Relaxed structures from a DFT study of these cases:
- the reaction Ga(Me2amd)* + F* + H(Me2amd)(g) → Ga(Me2amd)2* + HF(g) (Me2amd = N,N'-dimethylacetamidinate) at a top Ga atom (originally bonded to 3 F and 2 O) on fluorinated β-Ga2O3(010), with 11.6 F per nm²
- the reaction Ga(Me2amd)2* + F* → Ga vacancy + GaF(Me2amd)2(g) (Me2amd = N,N'-dimethylacetamidinate) at a top Ga atom (originally bonded to 3 F and 2 O) on fluorinated β-Ga2O3(010), with 11.6 F per nm²
- the reaction Ga* + 3 F* → Ga vacancy + GaF3(g) at a top Ga atom (originally bonded to 3 F and 2 O) on fluorinated β-Ga2O3(010), with 11.6 F per nm²
- the reaction Ga* + 3 F* + 2 H(Me2amd)(g) → Ga vacancy + GaF(Me2amd)2(g) + 2 HF(g) (Me2amd = N,N'-dimethylacetamidinate) at a top Ga atom (originally bonded to 3 F and 2 O) on fluorinated β-Ga2O3(010), with 11.6 F per nm²
- the vacancy left by removing a top Ga atom (originally bonded to 3 F and 2 O) and 3 F on fluorinated β-Ga2O3(010), with 11.6 F per nm²
- a top Ga atom (originally bonded to 3 F and 2 O) carrying 1 Me2amd (the surface has 1 F fewer; Me2amd = N,N'-dimethylacetamidinate) on fluorinated β-Ga2O3(010), with 11.6 F per nm²
- a top Ga atom (originally bonded to 3 F and 2 O) carrying 2 Me2amd (the surface has 2 F fewer; Me2amd = N,N'-dimethylacetamidinate) on fluorinated β-Ga2O3(010), with 11.6 F per nm²

They can include metastable forms and reference structures, such as a clean host or a free molecule. Learned potentials proposed many of the starting structures, and made any amorphous part.

A slab (C8F30Ga48H18N4O56), relaxed in r2SCAN+rVV10 with the first 48 atoms held:
164
Lattice="11.595 0 0 -2.9132 11.8541 0 0 0 30" pbc="T T F"
F 0.421 1.846 6.002
F 6.207 1.847 6.006
F 2.45 10.017 6.001
F 8.243 10.016 6
F 1.438 5.93 6.186
F 7.235 5.929 6.186
F 4.337 5.929 6.371
F 10.134 5.93 6.371
Ga 0.072 5.023 7.224
Ga 5.868 5.022 7.224
Ga 2.802 6.839 7.224
Ga 8.6 6.838 7.224
F 1.545 0.019 7.572
F 7.342 0.02 7.572
Ga 1.18 1.976 7.566
Ga 6.975 1.976 7.567
O 1.456 3.825 7.609
F 4.438 3.794 7.647
O 7.253 3.825 7.608
F 10.237 3.793 7.646
O 1.418 8.035 7.608
O 7.216 8.034 7.609
F -1.565 8.067 7.646
F 4.232 8.066 7.645
Ga 1.692 9.885 7.566
Ga 7.489 9.884 7.566
F 1.327 11.842 7.574
F 7.126 11.844 7.573
O 0.003 5.939 8.832
O 2.871 5.923 8.832
O 5.801 5.938 8.832
O 8.669 5.922 8.832
O 2.711 2.022 8.922
O 8.508 2.022 8.923
Ga 2.882 4.02 8.894
Ga 8.68 4.019 8.893
Ga -0.009 7.841 8.893
Ga 5.79 7.84 8.894
O 0.161 9.838 8.921
O 5.959 9.839 8.92
Ga 4.268 1.071 9.055
Ga 10.066 1.071 9.054
O 0.104 1.823 9.086
O 5.9 1.823 9.087
O 2.77 10.037 9.085
O 8.567 10.038 9.085
Ga -1.396 10.79 9.053
Ga 4.402 10.79 9.053
Ga -0.033 4.849 10.319
Ga 5.76 4.847 10.32
Ga 2.907 7.018 10.311
Ga 8.716 7.012 10.319
O 4.155 3.97 10.376
O 9.954 3.976 10.376
O -1.279 7.899 10.38
O 4.514 7.895 10.375
O 1.539 3.849 10.469
O 7.333 3.852 10.465
O 1.343 8.027 10.473
O 7.136 8.003 10.466
O 4.266 0.087 10.627
O 10.066 0.052 10.582
Ga 1.347 1.853 10.558
Ga 7.127 1.857 10.564
Ga 1.529 10.031 10.572
Ga 7.334 9.997 10.561
O -1.401 11.795 10.588
O 4.419 11.801 10.575
O 2.821 5.989 11.847
Ga 2.982 4.069 11.89
Ga 8.774 4.075 11.889
O 0.07 5.886 11.852
O 5.851 5.859 11.872
O 8.613 5.994 11.86
Ga -0.095 7.806 11.894
Ga 5.699 7.774 11.88
O 2.783 2.078 11.99
O 8.582 2.094 11.974
O 0.092 9.79 11.985
O 5.895 9.758 11.981
Ga 10.145 1.085 12.114
O 0.153 1.974 12.061
O 5.956 1.962 12.07
O 2.695 9.94 12.099
O 8.511 9.866 12.081
Ga -1.488 10.766 12.127
Ga 4.327 10.772 12.104
Ga 4.356 1.07 12.237
O 4.193 4.102 13.401
O 10.013 4.132 13.378
Ga 5.837 4.827 13.394
Ga 0.052 4.87 13.375
Ga 2.831 7.025 13.355
Ga 8.636 6.985 13.397
O -1.321 7.723 13.4
O 4.473 7.752 13.366
Ga 1.419 1.898 13.532
O 1.602 3.917 13.513
O 7.427 3.941 13.508
O 7.079 7.934 13.546
O 1.282 7.969 13.519
O 1.409 0.003 13.608
O 7.318 0.002 13.573
Ga 7.209 1.904 13.56
Ga 7.25 9.946 13.56
Ga 1.453 10.032 13.607
O 7.205 11.845 13.595
O 4.33 0.065 13.798
F 5.719 2.225 14.713
O 2.794 2.065 14.837
O 8.647 2.117 14.834
F -0.129 2.162 14.794
F 2.825 5.942 14.824
F 3.02 9.686 14.805
F 8.802 9.729 14.848
O -0.013 9.766 14.794
Ga 3.062 3.901 14.875
Ga 8.913 3.961 14.871
F 0.118 5.911 14.878
F 5.869 5.903 14.895
F 8.597 5.941 14.908
Ga -0.181 7.914 14.862
Ga 5.564 7.887 14.866
O 5.841 9.73 14.862
Ga 10.012 0.919 15.196
Ga 4.466 10.942 15.18
Ga -1.377 10.991 15.231
Ga 4.205 0.989 15.56
F 6.05 0.066 15.993
F 11.383 0.019 16.088
F 8.704 -0.001 16.273
F 9.496 4.095 16.522
F 4.899 7.709 16.492
F -0.54 7.706 16.569
N 3.412 4.14 16.717
N -0.27 11.787 16.662
H 1.697 1.804 16.921
H 1.824 5.496 16.908
N 4.642 2.168 17.161
H 3.393 6.203 17.307
H 2.463 8.588 17.323
C 4.294 3.414 17.433
C 2.785 5.299 17.381
N 1.366 10.331 17.389
C 1.951 0.936 17.521
C 0.156 10.661 17.486
H -1.893 10.068 17.845
H 1.038 0.531 17.949
H 5.4 0.437 18.041
H 6.577 1.742 17.953
C 5.524 1.51 18.137
C 1.937 9.196 18.065
H 2.624 1.239 18.324
C -0.917 10.035 18.335
H 2.584 5.068 18.426
H 4.887 5.19 18.478
H -0.686 8.996 18.545
C 4.925 4.113 18.614
H 1.23 8.562 18.606
H 5.966 3.815 18.709
H 2.702 9.552 18.763
H 5.266 1.794 19.157
H -1.015 10.578 19.279
H 4.423 3.867 19.553

A slab (C8F30Ga48H18N4O56), relaxed in r2SCAN+rVV10 with the first 48 atoms held:
164
Lattice="11.595 0 0 -2.9132 11.8541 0 0 0 30" pbc="T T F"
F 0.421 1.846 6.002
F 6.207 1.847 6.006
F 2.45 10.017 6.001
F 8.243 10.016 6
F 1.438 5.93 6.186
F 7.235 5.929 6.186
F 4.337 5.929 6.371
F 10.134 5.93 6.371
Ga 0.072 5.023 7.224
Ga 5.868 5.022 7.224
Ga 2.802 6.839 7.224
Ga 8.6 6.838 7.224
F 1.545 0.019 7.572
F 7.342 0.02 7.572
Ga 1.18 1.976 7.566
Ga 6.975 1.976 7.567
O 1.456 3.825 7.609
F 4.438 3.794 7.647
O 7.253 3.825 7.608
F 10.237 3.793 7.646
O 1.418 8.035 7.608
O 7.216 8.034 7.609
F -1.565 8.067 7.646
F 4.232 8.066 7.645
Ga 1.692 9.885 7.566
Ga 7.489 9.884 7.566
F 1.327 11.842 7.574
F 7.126 11.844 7.573
O 0.003 5.939 8.832
O 2.871 5.923 8.832
O 5.801 5.938 8.832
O 8.669 5.922 8.832
O 2.711 2.022 8.922
O 8.508 2.022 8.923
Ga 2.882 4.02 8.894
Ga 8.68 4.019 8.893
Ga -0.009 7.841 8.893
Ga 5.79 7.84 8.894
O 0.161 9.838 8.921
O 5.959 9.839 8.92
Ga 4.268 1.071 9.055
Ga 10.066 1.071 9.054
O 0.104 1.823 9.086
O 5.9 1.823 9.087
O 2.77 10.037 9.085
O 8.567 10.038 9.085
Ga -1.396 10.79 9.053
Ga 4.402 10.79 9.053
Ga -0.034 4.845 10.312
Ga 5.762 4.849 10.322
Ga 2.906 7.015 10.316
Ga 8.718 7.014 10.319
O 4.156 3.974 10.379
O 9.953 3.975 10.375
O -1.278 7.905 10.383
O 4.515 7.89 10.377
O 1.539 3.85 10.467
O 7.335 3.855 10.463
O 1.343 8.027 10.473
O 7.136 8.002 10.467
O 4.264 0.083 10.623
O 10.067 0.051 10.583
Ga 1.353 1.853 10.554
Ga 7.128 1.855 10.557
Ga 1.532 10.029 10.572
Ga 7.334 9.996 10.563
O -1.4 11.793 10.588
O 4.421 11.798 10.576
O 0.064 5.888 11.841
Ga 2.987 4.068 11.897
Ga 8.767 4.082 11.885
O 5.856 5.857 11.876
O 2.821 5.988 11.855
O 8.623 6.005 11.867
Ga -0.093 7.806 11.9
Ga 5.701 7.771 11.883
O 2.788 2.08 11.978
O 8.583 2.088 11.97
O 0.092 9.789 11.999
O 5.896 9.755 11.984
Ga 10.149 1.081 12.117
O 0.156 1.971 12.056
O 5.957 1.964 12.056
O 2.696 9.935 12.098
O 8.508 9.863 12.086
Ga -1.491 10.761 12.124
Ga 4.327 10.766 12.105
Ga 4.359 1.068 12.233
Ga 0.047 4.855 13.348
O 4.191 4.116 13.427
O 10.013 4.113 13.361
Ga 5.841 4.829 13.402
Ga 2.842 7.019 13.369
Ga 8.648 7 13.404
O -1.306 7.736 13.427
O 4.484 7.745 13.37
Ga 1.42 1.891 13.523
Ga 7.231 1.897 13.532
O 1.603 3.92 13.497
O 7.434 3.943 13.501
O 1.29 7.964 13.513
O 7.089 7.942 13.562
Ga 7.244 9.948 13.57
Ga 1.453 10.035 13.607
O -1.505 11.848 13.607
O 4.394 11.847 13.577
O 7.197 11.845 13.599
O 4.321 0.064 13.788
F 5.757 2.189 14.679
O 2.805 2.068 14.797
O 8.648 2.12 14.834
F -0.122 2.151 14.781
F 0.105 5.886 14.849
F 3.014 9.657 14.8
Ga 3.028 3.912 14.879
Ga 8.925 3.962 14.863
F 5.889 5.903 14.9
F 8.614 5.938 14.906
F 2.837 5.957 14.855
Ga -0.13 7.903 14.874
Ga 5.562 7.889 14.881
O 5.831 9.734 14.869
O 0.023 9.763 14.851
F 8.815 9.751 14.866
Ga 9.996 0.914 15.206
Ga 4.431 10.933 15.185
Ga -1.35 10.995 15.231
Ga 4.218 1.03 15.556
F 3.029 11.844 15.999
F 11.327 0.032 16.125
F 8.63 0.014 16.27
F 9.547 4.092 16.501
F 4.882 7.693 16.493
N 2.631 0.001 16.645
F -0.283 7.626 16.603
H 1.496 5.411 16.69
H 1.582 1.834 16.834
N 3.119 4.083 16.765
H 6.715 1.851 16.956
N 4.69 2.359 17.037
C 2.252 5.086 17.398
C 1.917 1.02 17.468
C 4.013 3.403 17.498
C 0.105 10.779 17.556
C 5.959 2.04 17.712
H 2.817 5.966 17.714
N 1.336 10.596 17.729
H -2.005 10.289 17.77
H 1.053 0.586 17.965
H 2.515 8.921 17.976
H -0.885 8.963 18.11
H 2.609 1.398 18.222
C -1.037 10.036 18.208
H 5.871 1.138 18.323
H 6.312 2.869 18.319
H 1.721 4.661 18.252
C 1.828 9.532 18.569
C 4.235 3.884 18.91
H 4.848 4.79 18.912
H 1.061 8.879 18.996
H -1.091 10.284 19.271
H 3.284 4.148 19.366
H 2.417 9.967 19.38
H 4.713 3.129 19.524

A slab (C8F30Ga48H18N4O56), relaxed in r2SCAN+rVV10 with the first 48 atoms held:
164
Lattice="11.595 0 0 -2.9132 11.8541 0 0 0 30" pbc="T T F"
F 0.421 1.846 6.002
F 6.207 1.847 6.006
F 2.45 10.017 6.001
F 8.243 10.016 6
F 1.438 5.93 6.186
F 7.235 5.929 6.186
F 4.337 5.929 6.371
F 10.134 5.93 6.371
Ga 0.072 5.023 7.224
Ga 5.868 5.022 7.224
Ga 2.802 6.839 7.224
Ga 8.6 6.838 7.224
F 1.545 0.019 7.572
F 7.342 0.02 7.572
Ga 1.18 1.976 7.566
Ga 6.975 1.976 7.567
O 1.456 3.825 7.609
F 4.438 3.794 7.647
O 7.253 3.825 7.608
F 10.237 3.793 7.646
O 1.418 8.035 7.608
O 7.216 8.034 7.609
F -1.565 8.067 7.646
F 4.232 8.066 7.645
Ga 1.692 9.885 7.566
Ga 7.489 9.884 7.566
F 1.327 11.842 7.574
F 7.126 11.844 7.573
O 0.003 5.939 8.832
O 2.871 5.923 8.832
O 5.801 5.938 8.832
O 8.669 5.922 8.832
O 2.711 2.022 8.922
O 8.508 2.022 8.923
Ga 2.882 4.02 8.894
Ga 8.68 4.019 8.893
Ga -0.009 7.841 8.893
Ga 5.79 7.84 8.894
O 0.161 9.838 8.921
O 5.959 9.839 8.92
Ga 4.268 1.071 9.055
Ga 10.066 1.071 9.054
O 0.104 1.823 9.086
O 5.9 1.823 9.087
O 2.77 10.037 9.085
O 8.567 10.038 9.085
Ga -1.396 10.79 9.053
Ga 4.402 10.79 9.053
Ga -0.039 4.844 10.316
Ga 5.758 4.835 10.308
Ga 2.906 7.025 10.308
Ga 8.716 7.015 10.318
O 4.153 3.955 10.377
O 9.951 3.965 10.379
O -1.279 7.902 10.383
O 4.518 7.892 10.38
O 1.535 3.842 10.47
O 7.336 3.847 10.461
O 1.337 8.026 10.462
O 7.135 8.006 10.464
O 4.26 0.09 10.621
O 10.063 0.052 10.577
Ga 1.348 1.845 10.561
Ga 7.139 1.848 10.556
Ga 1.521 10.031 10.556
Ga 7.333 9.999 10.558
O -1.402 11.79 10.599
O 4.419 11.792 10.594
O 5.861 5.846 11.85
O 0.052 5.877 11.847
O 2.817 5.991 11.838
Ga 2.969 4.072 11.885
Ga 8.763 4.08 11.891
O 8.64 6.006 11.865
Ga -0.093 7.8 11.897
Ga 5.711 7.762 11.884
O 2.784 2.073 12.006
O 8.58 2.077 11.977
O 0.083 9.801 11.976
O 5.879 9.764 11.987
Ga 10.154 1.086 12.106
O 5.972 1.95 12.063
O 0.169 1.954 12.074
O 2.69 9.948 12.066
O 8.503 9.876 12.074
Ga 4.366 1.083 12.214
Ga -1.498 10.783 12.163
Ga 4.314 10.786 12.15
Ga 2.863 7.027 13.348
O 9.992 4.111 13.386
O 4.16 4.154 13.405
Ga 5.831 4.812 13.368
Ga 0.023 4.863 13.368
Ga 8.68 7.02 13.392
O 4.52 7.697 13.396
O 1.293 7.943 13.439
O 1.576 3.914 13.499
O 7.426 3.939 13.481
O -1.275 7.746 13.453
O 7.089 7.913 13.506
Ga 7.209 9.95 13.538
Ga 1.427 10.013 13.549
Ga 1.432 1.871 13.56
Ga 7.232 1.89 13.555
O 7.173 11.851 13.582
O -1.507 11.83 13.683
O 4.331 11.828 13.685
O 4.357 0.053 13.772
F 5.729 2.23 14.661
F 2.984 9.597 14.662
O 2.863 2.131 14.828
O 8.646 2.132 14.836
F -0.113 2.176 14.795
F 8.691 9.677 14.791
O 0.018 9.787 14.796
Ga 2.985 4.007 14.851
Ga 8.869 3.985 14.87
F 5.893 5.836 14.884
F 0.021 5.884 14.877
F 2.771 6.001 14.855
F 8.61 5.972 14.9
Ga 5.659 7.83 14.874
Ga -0.021 7.914 14.868
O 5.825 9.696 14.853
Ga 10.013 0.931 15.18
Ga 4.438 10.84 15.262
Ga -1.484 10.886 15.335
Ga 4.133 0.909 15.453
F 11.367 0.053 16.103
F 8.753 0.023 16.263
N 2.633 0.094 16.636
F 9.245 4.129 16.582
F 3.064 4.206 16.598
F 5.348 7.625 16.59
F 0.366 7.707 16.575
H 1.856 2.069 16.78
N 3.319 10.992 16.831
N 5.396 1.263 16.944
H 4.788 3.274 16.984
H 6.534 3.03 17.191
H 3.163 8.936 17.177
N -1.338 10.054 17.194
C 2.098 1.246 17.44
C 5.542 2.637 17.432
C 6.162 0.333 17.458
C -0.393 10.844 17.538
H -1.419 8.017 17.663
C 3.597 9.806 17.667
H 8.659 8.924 17.834
H 4.665 9.61 17.803
H 1.192 0.941 17.966
C -1.857 8.961 17.986
H 2.842 1.59 18.164
H 7.605 1.47 18.507
H 5.401 2.681 18.514
H 3.132 9.909 18.647
C 6.954 0.614 18.701
C 0.395 10.746 18.795
H 1.174 11.501 18.828
H 0.835 9.75 18.86
H -1.647 9.097 19.049
H 4.663 11.621 18.969
H 6.313 0.883 19.544
H -0.257 10.878 19.662

A slab (C8F30Ga48H18N4O56), relaxed in r2SCAN+rVV10 with the first 48 atoms held:
164
Lattice="11.595 0 0 -2.9132 11.8541 0 0 0 30" pbc="T T F"
F 0.421 1.846 6.002
F 6.207 1.847 6.006
F 2.45 10.017 6.001
F 8.243 10.016 6
F 1.438 5.93 6.186
F 7.235 5.929 6.186
F 4.337 5.929 6.371
F 10.134 5.93 6.371
Ga 0.072 5.023 7.224
Ga 5.868 5.022 7.224
Ga 2.802 6.839 7.224
Ga 8.6 6.838 7.224
F 1.545 0.019 7.572
F 7.342 0.02 7.572
Ga 1.18 1.976 7.566
Ga 6.975 1.976 7.567
O 1.456 3.825 7.609
F 4.438 3.794 7.647
O 7.253 3.825 7.608
F 10.237 3.793 7.646
O 1.418 8.035 7.608
O 7.216 8.034 7.609
F -1.565 8.067 7.646
F 4.232 8.066 7.645
Ga 1.692 9.885 7.566
Ga 7.489 9.884 7.566
F 1.327 11.842 7.574
F 7.126 11.844 7.573
O 0.003 5.939 8.832
O 2.871 5.923 8.832
O 5.801 5.938 8.832
O 8.669 5.922 8.832
O 2.711 2.022 8.922
O 8.508 2.022 8.923
Ga 2.882 4.02 8.894
Ga 8.68 4.019 8.893
Ga -0.009 7.841 8.893
Ga 5.79 7.84 8.894
O 0.161 9.838 8.921
O 5.959 9.839 8.92
Ga 4.268 1.071 9.055
Ga 10.066 1.071 9.054
O 0.104 1.823 9.086
O 5.9 1.823 9.087
O 2.77 10.037 9.085
O 8.567 10.038 9.085
Ga -1.396 10.79 9.053
Ga 4.402 10.79 9.053
Ga 5.76 4.849 10.322
Ga -0.03 4.854 10.325
Ga 2.903 7.003 10.33
Ga 8.717 7.017 10.315
O 4.15 3.979 10.387
O 9.959 3.98 10.375
O -1.274 7.899 10.384
O 4.511 7.88 10.378
O 1.54 3.85 10.479
O 7.338 3.862 10.456
O 1.34 8.022 10.482
O 7.131 7.993 10.459
O 10.063 0.046 10.57
O 4.265 0.084 10.623
Ga 1.35 1.852 10.562
Ga 7.134 1.863 10.55
Ga 1.533 10.027 10.571
Ga 7.326 9.99 10.553
O -1.397 11.791 10.594
O 4.419 11.806 10.566
Ga 2.984 4.068 11.909
Ga 8.774 4.089 11.883
O 5.839 5.847 11.882
O 0.074 5.885 11.866
O 2.804 5.99 11.884
O 8.629 6.005 11.861
Ga -0.095 7.805 11.903
Ga 5.694 7.763 11.886
O 5.956 1.986 12.046
O 2.79 2.078 11.998
O 8.588 2.105 11.957
O 5.89 9.744 11.967
O 0.092 9.792 12.006
Ga 10.151 1.09 12.088
O 0.167 1.961 12.071
O 2.692 9.932 12.091
O 8.511 9.85 12.061
Ga -1.495 10.761 12.135
Ga 4.324 10.758 12.081
Ga 4.369 1.072 12.227
O 4.17 4.113 13.449
O 10.019 4.115 13.371
Ga 5.824 4.823 13.411
Ga 0.053 4.864 13.388
Ga 2.82 7.02 13.407
Ga 8.645 7.001 13.398
O -1.311 7.743 13.412
O 4.464 7.749 13.375
O 7.344 0.012 13.525
Ga 1.443 1.853 13.55
Ga 7.225 1.912 13.515
O 7.431 3.959 13.492
O 7.069 7.915 13.525
Ga 7.266 9.936 13.544
O 7.174 11.838 13.543
O 1.585 3.881 13.553
O 1.284 8.004 13.569
Ga 1.43 10.052 13.604
O -1.524 11.824 13.632
O 4.383 0.072 13.78
F 5.744 2.254 14.667
O 2.846 1.989 14.844
F -0.125 2.101 14.819
O 8.62 2.131 14.824
F 8.82 9.635 14.784
F 3.049 9.747 14.774
Ga 3.014 3.853 14.904
Ga 8.912 3.973 14.859
F 0.087 5.939 14.867
F 2.822 5.939 14.88
F 5.879 5.903 14.91
F 8.611 5.946 14.907
Ga 5.566 7.882 14.866
Ga -0.194 7.972 14.893
O 5.88 9.723 14.852
O -0.015 9.835 14.878
Ga 9.961 0.916 15.141
Ga 4.533 10.953 15.124
Ga -1.466 10.99 15.294
Ga 4.358 1.011 15.557
F 6.214 0.193 15.93
F 8.263 11.679 15.961
F 8.686 0.012 16.273
F 9.566 4.083 16.488
F 4.85 7.739 16.469
H 1.322 5.315 16.634
F -0.5 7.76 16.611
N 2.956 4.015 16.789
H 2.577 9.802 16.795
N 1.896 0.061 16.91
H 0.687 1.769 16.968
N 1.162 11.335 17.007
H 6.652 1.894 17.144
N 4.623 2.392 17.068
C 2.006 4.952 17.393
C 3.821 3.337 17.549
C 1.033 0.993 17.648
C 2.173 10.438 17.576
C 0.015 11.392 17.611
C 5.856 2.157 17.834
H 2.515 5.818 17.825
H 2.992 10.996 18.029
H 0.168 0.522 18.116
H 1.4 4.464 18.16
H 1.733 9.778 18.32
H 1.634 1.487 18.416
H 6.171 3.054 18.366
H 5.753 1.337 18.553
H -0.349 9.785 18.941
C 3.889 3.716 19.006
C -0.225 10.871 19
H 4.412 4.669 19.13
H 2.885 3.856 19.401
H -1.146 11.278 19.406
H 4.394 2.958 19.595
H 0.601 11.082 19.678

A slab (C8F30Ga48H18N4O56), relaxed in r2SCAN+rVV10 with the first 48 atoms held:
164
Lattice="11.595 0 0 -2.9132 11.8541 0 0 0 30" pbc="T T F"
F 0.421 1.846 6.002
F 6.207 1.847 6.006
F 2.45 10.017 6.001
F 8.243 10.016 6
F 1.438 5.93 6.186
F 7.235 5.929 6.186
F 4.337 5.929 6.371
F 10.134 5.93 6.371
Ga 0.072 5.023 7.224
Ga 5.868 5.022 7.224
Ga 2.802 6.839 7.224
Ga 8.6 6.838 7.224
F 1.545 0.019 7.572
F 7.342 0.02 7.572
Ga 1.18 1.976 7.566
Ga 6.975 1.976 7.567
O 1.456 3.825 7.609
F 4.438 3.794 7.647
O 7.253 3.825 7.608
F 10.237 3.793 7.646
O 1.418 8.035 7.608
O 7.216 8.034 7.609
F -1.565 8.067 7.646
F 4.232 8.066 7.645
Ga 1.692 9.885 7.566
Ga 7.489 9.884 7.566
F 1.327 11.842 7.574
F 7.126 11.844 7.573
O 0.003 5.939 8.832
O 2.871 5.923 8.832
O 5.801 5.938 8.832
O 8.669 5.922 8.832
O 2.711 2.022 8.922
O 8.508 2.022 8.923
Ga 2.882 4.02 8.894
Ga 8.68 4.019 8.893
Ga -0.009 7.841 8.893
Ga 5.79 7.84 8.894
O 0.161 9.838 8.921
O 5.959 9.839 8.92
Ga 4.268 1.071 9.055
Ga 10.066 1.071 9.054
O 0.104 1.823 9.086
O 5.9 1.823 9.087
O 2.77 10.037 9.085
O 8.567 10.038 9.085
Ga -1.396 10.79 9.053
Ga 4.402 10.79 9.053
Ga 5.754 4.835 10.313
Ga -0.032 4.853 10.32
Ga 2.904 7.013 10.314
Ga 8.719 7.022 10.315
O 4.151 3.948 10.39
O 9.954 3.979 10.376
O -1.274 7.906 10.388
O 4.514 7.884 10.375
Ga 7.146 1.849 10.542
O 1.537 3.843 10.474
O 7.339 3.854 10.46
O 1.343 8.027 10.475
O 7.127 7.998 10.458
O 10.062 0.043 10.567
O 4.26 0.087 10.605
Ga 1.356 1.85 10.559
Ga 1.521 10.025 10.563
Ga 7.326 9.989 10.551
O -1.406 11.791 10.598
O 4.415 11.789 10.598
O 0.065 5.894 11.847
O 2.829 5.976 11.849
O 8.614 2.078 11.944
Ga 2.976 4.058 11.917
Ga 8.765 4.106 11.882
O 5.821 5.824 11.874
O 8.619 6.025 11.866
Ga 5.7 7.748 11.881
Ga -0.1 7.819 11.922
O 2.786 2.066 12.009
O 0.074 9.816 11.982
O 5.869 9.763 11.976
Ga 10.177 1.066 12.093
O 0.186 1.935 12.076
O 6.007 1.955 12.068
O 8.489 9.86 12.068
O 2.663 9.975 12.092
Ga 4.387 1.092 12.175
Ga -1.516 10.775 12.155
Ga 4.302 10.772 12.155
Ga 2.812 7.06 13.328
O 4.454 7.768 13.35
O 9.994 4.145 13.358
Ga 5.819 4.788 13.391
Ga 0.04 4.862 13.358
Ga 8.648 7.038 13.4
Ga 7.357 1.852 13.485
O 1.595 3.911 13.494
O 7.424 3.924 13.486
O 4.181 4.032 13.478
O -1.3 7.758 13.468
O 7.03 7.896 13.485
O 1.262 7.983 13.471
Ga 7.161 9.935 13.52
Ga 1.438 1.827 13.565
Ga 1.398 10.125 13.584
O 7.2 11.838 13.572
O -1.524 11.782 13.709
O 4.391 11.804 13.688
O 4.355 0.167 13.758
F -0.105 2.242 14.749
F 2.912 9.759 14.73
F 5.962 2.05 14.758
O 8.724 2.141 14.781
F 2.783 5.997 14.802
F 8.613 9.595 14.767
O 0 9.82 14.814
O 2.743 2.075 14.926
Ga 2.933 3.967 14.906
Ga 8.893 3.993 14.856
F 0.046 5.88 14.862
F 5.87 5.869 14.88
F 8.575 5.967 14.89
Ga 5.548 7.84 14.853
Ga -0.064 7.944 14.902
O 5.821 9.681 14.886
Ga 10.096 0.96 15.153
Ga -1.574 10.738 15.302
Ga 4.474 10.876 15.316
Ga 4.358 1.297 15.411
F 11.518 0.132 16.029
F 8.857 0.059 16.219
F 9.345 4.132 16.545
F 4.842 7.588 16.452
F 0.176 7.681 16.614
N 3.031 4.281 16.757
H 1.312 5.477 16.773
N 4.38 0.024 16.856
H 6.613 1.733 16.922
N 4.808 2.809 16.863
F -1.516 10.166 16.974
N 3.602 10.862 17.029
H 2.57 1.08 17.127
C 4.102 3.789 17.394
C 2.19 5.301 17.385
C 2.338 11.041 17.422
C 6.071 2.459 17.521
H 2.716 6.254 17.488
H 6.729 3.325 17.636
H 5.53 10.3 17.634
C 3.217 0.407 17.693
H 4.311 9.104 18.031
C 4.508 10.173 17.979
H -0.298 11.408 17.985
H 1.842 4.967 18.363
H 0.861 9.857 18.366
H 5.914 2.006 18.507
H 4.718 5.484 18.513
H 3.555 0.955 18.579
C 1.84 10.269 18.615
C 4.469 4.436 18.699
H 2.498 9.449 18.868
H 4.436 10.624 18.969
H 5.306 3.956 19.188
H 3.614 4.427 19.375
H 1.723 10.908 19.493
